Relaxed structures: Pmmn CrSBr(001) on Cmc21 Si2N2O(100)

3 cells of CrSBr(001) on 2 of Si2N2O(100), with [010] along [001]; the film is strained by +3.8% and +2.2% in the plane and −3.3% along its normal. The learned potential PET-MAD placed the film on the substrate, for up to three pairs of terminations. DFT then relaxed up to 6 Å on each side of the interface, with the rest of the substrate held and the rest of the film rigid, and the same atoms of each slab alone.

The interface (18 Br, 18 Cr, 40 N, 20 O, 18 S and 40 Si atoms), relaxed in r2SCAN+rVV10:
154
Lattice="4.8488 0 0 0 10.9786 0 0 0 57.6" pbc="T T F"
O 0.34 1.614 6.772
O 0.34 7.104 6.772
Si 0.057 1.877 8.241
Si 0.057 7.366 8.241
N 3.216 2.065 8.813
N 0.759 3.452 8.838
Si 2.4 3.494 8.8
N 3.216 7.554 8.813
N 0.759 8.941 8.838
Si 2.4 8.983 8.8
N 3.203 4.841 9.331
N 3.203 10.331 9.331
N 0.746 0.736 9.429
N 0.746 6.225 9.429
Si 2.412 0.851 9.732
Si 0.031 4.72 9.74
Si 2.412 6.34 9.732
Si 0.031 10.209 9.74
O 2.706 1.145 11.305
O 0.224 4.321 11.305
O 2.706 6.635 11.305
O 0.224 9.81 11.305
Si 2.423 0.83 12.874
Si 4.848 4.659 12.874
Si 2.423 6.319 12.874
Si 4.848 10.149 12.874
N 0.749 0.682 13.236
N 3.174 4.807 13.236
N 0.749 6.172 13.236
N 3.174 10.296 13.236
N 3.174 2.062 13.813
N 0.749 3.427 13.813
N 3.174 7.551 13.813
N 0.749 8.916 13.813
Si 4.848 1.915 14.175
Si 2.423 3.575 14.175
Si 4.848 7.404 14.175
Si 2.423 9.064 14.175
O 0.255 1.574 15.743
O 2.679 3.915 15.743
O 0.255 7.064 15.743
O 2.679 9.405 15.743
Si 4.848 1.915 17.311
Si 2.423 3.575 17.311
Si 4.848 7.404 17.311
Si 2.423 9.064 17.311
N 3.174 2.062 17.673
N 0.749 3.427 17.673
N 3.174 7.551 17.673
N 0.749 8.916 17.673
N 0.749 0.682 18.25
N 3.174 4.807 18.25
N 0.749 6.172 18.25
N 3.174 10.296 18.25
Si 2.423 0.83 18.612
Si 4.848 4.659 18.612
Si 2.423 6.319 18.612
Si 4.848 10.149 18.612
O 2.679 1.171 20.18
O 0.255 4.319 20.18
O 2.679 6.66 20.18
O 0.255 9.808 20.18
Si 2.423 0.83 21.748
Si 4.848 4.659 21.748
Si 2.423 6.319 21.748
Si 4.848 10.149 21.748
N 0.749 0.682 22.11
N 3.174 4.807 22.11
N 0.749 6.172 22.11
N 3.174 10.296 22.11
N 3.174 2.062 22.687
N 0.749 3.427 22.687
N 3.174 7.551 22.687
N 0.749 8.916 22.687
Si 4.848 1.915 23.049
Si 2.423 3.575 23.049
Si 4.848 7.404 23.049
Si 2.423 9.064 23.049
O 0.348 1.568 24.582
O 2.644 3.953 24.601
O 0.26 7.091 24.633
O 2.642 9.361 24.648
Si 0.005 1.885 26.131
Si 2.45 3.508 26.151
Si 4.837 7.302 26.228
Si 2.446 8.969 26.223
N 3.177 1.97 26.359
N 0.781 3.356 26.58
N 3.173 7.466 26.579
N 0.769 8.825 26.651
N 0.795 0.631 27.006
N 3.201 4.72 27.078
N 0.776 6.082 27.139
N 3.168 10.255 27.148
Si 4.825 10.19 27.202
Si 4.838 4.609 27.413
Si 2.46 0.899 27.555
Si 2.464 6.228 27.655
O 2.636 1.444 28.981
O 2.718 6.365 29.165
Br 0.271 4.056 29.766
Br 0.168 0.102 30.069
Br 0.211 7.772 30.091
Cr 0.172 2.059 31.675
Cr 0.171 5.882 31.674
Cr 0.186 9.428 31.86
S 2.602 2.13 32.075
S 2.601 5.816 32.101
S 2.606 9.456 32.174
S 0.178 3.958 33.168
S 0.179 0.354 33.339
S 0.178 7.577 33.367
Cr 2.602 3.974 33.647
Cr 2.604 0.327 33.701
Cr 2.603 7.613 33.71
Br 2.603 2.14 35.431
Br 2.603 5.8 35.431
Br 2.603 9.459 35.431
Br 0.179 0.31 37.754
Br 0.179 3.97 37.754
Br 0.179 7.63 37.754
Cr 0.179 2.14 39.473
Cr 0.179 5.8 39.473
Cr 0.179 9.459 39.473
S 2.603 2.14 39.864
S 2.603 5.8 39.864
S 2.603 9.459 39.864
S 0.179 0.31 41.033
S 0.179 3.97 41.033
S 0.179 7.63 41.033
Cr 2.603 0.31 41.424
Cr 2.603 3.97 41.424
Cr 2.603 7.63 41.424
Br 2.603 2.14 43.143
Br 2.603 5.8 43.143
Br 2.603 9.459 43.143
Br 0.179 0.31 45.466
Br 0.179 3.97 45.466
Br 0.179 7.63 45.466
Cr 0.179 2.14 47.185
Cr 0.179 5.8 47.185
Cr 0.179 9.459 47.185
S 2.603 2.14 47.576
S 2.603 5.8 47.576
S 2.603 9.459 47.576
S 0.179 0.31 48.744
S 0.179 3.97 48.744
S 0.179 7.63 48.744
Cr 2.603 0.31 49.135
Cr 2.603 3.97 49.135
Cr 2.603 7.63 49.135
Br 2.603 2.14 50.854
Br 2.603 5.8 50.854
Br 2.603 9.459 50.854

The strained slab of Pmmn CrSBr(001) alone (18 Br, 18 Cr and 18 S atoms), relaxed in r2SCAN+rVV10:
54
Lattice="4.8488 0 0 0 10.9786 0 0 0 34.56" pbc="T T F"
Br 0.18 0.323 6.845
Br 0.18 3.982 6.845
Br 0.18 7.642 6.845
Cr 0.18 2.152 8.584
Cr 0.18 5.812 8.584
Cr 0.18 9.472 8.584
S 2.604 2.154 8.967
S 2.604 5.814 8.967
S 2.604 9.473 8.967
S 0.18 0.323 10.154
S 0.18 3.982 10.154
S 0.18 7.642 10.154
Cr 2.604 0.324 10.534
Cr 2.604 3.984 10.534
Cr 2.604 7.643 10.534
Br 2.604 2.155 12.263
Br 2.604 5.814 12.263
Br 2.604 9.474 12.263
Br 0.18 0.325 14.586
Br 0.18 3.985 14.586
Br 0.18 7.644 14.586
Cr 0.18 2.155 16.305
Cr 0.18 5.814 16.305
Cr 0.18 9.474 16.305
S 2.604 2.155 16.696
S 2.604 5.814 16.696
S 2.604 9.474 16.696
S 0.18 0.325 17.864
S 0.18 3.985 17.864
S 0.18 7.644 17.864
Cr 2.604 0.325 18.255
Cr 2.604 3.985 18.255
Cr 2.604 7.644 18.255
Br 2.604 2.155 19.974
Br 2.604 5.814 19.974
Br 2.604 9.474 19.974
Br 0.18 0.325 22.297
Br 0.18 3.985 22.297
Br 0.18 7.644 22.297
Cr 0.18 2.155 24.016
Cr 0.18 5.814 24.016
Cr 0.18 9.474 24.016
S 2.604 2.155 24.407
S 2.604 5.814 24.407
S 2.604 9.474 24.407
S 0.18 0.325 25.576
S 0.18 3.985 25.576
S 0.18 7.644 25.576
Cr 2.604 0.325 25.967
Cr 2.604 3.985 25.967
Cr 2.604 7.644 25.967
Br 2.604 2.155 27.686
Br 2.604 5.814 27.686
Br 2.604 9.474 27.686
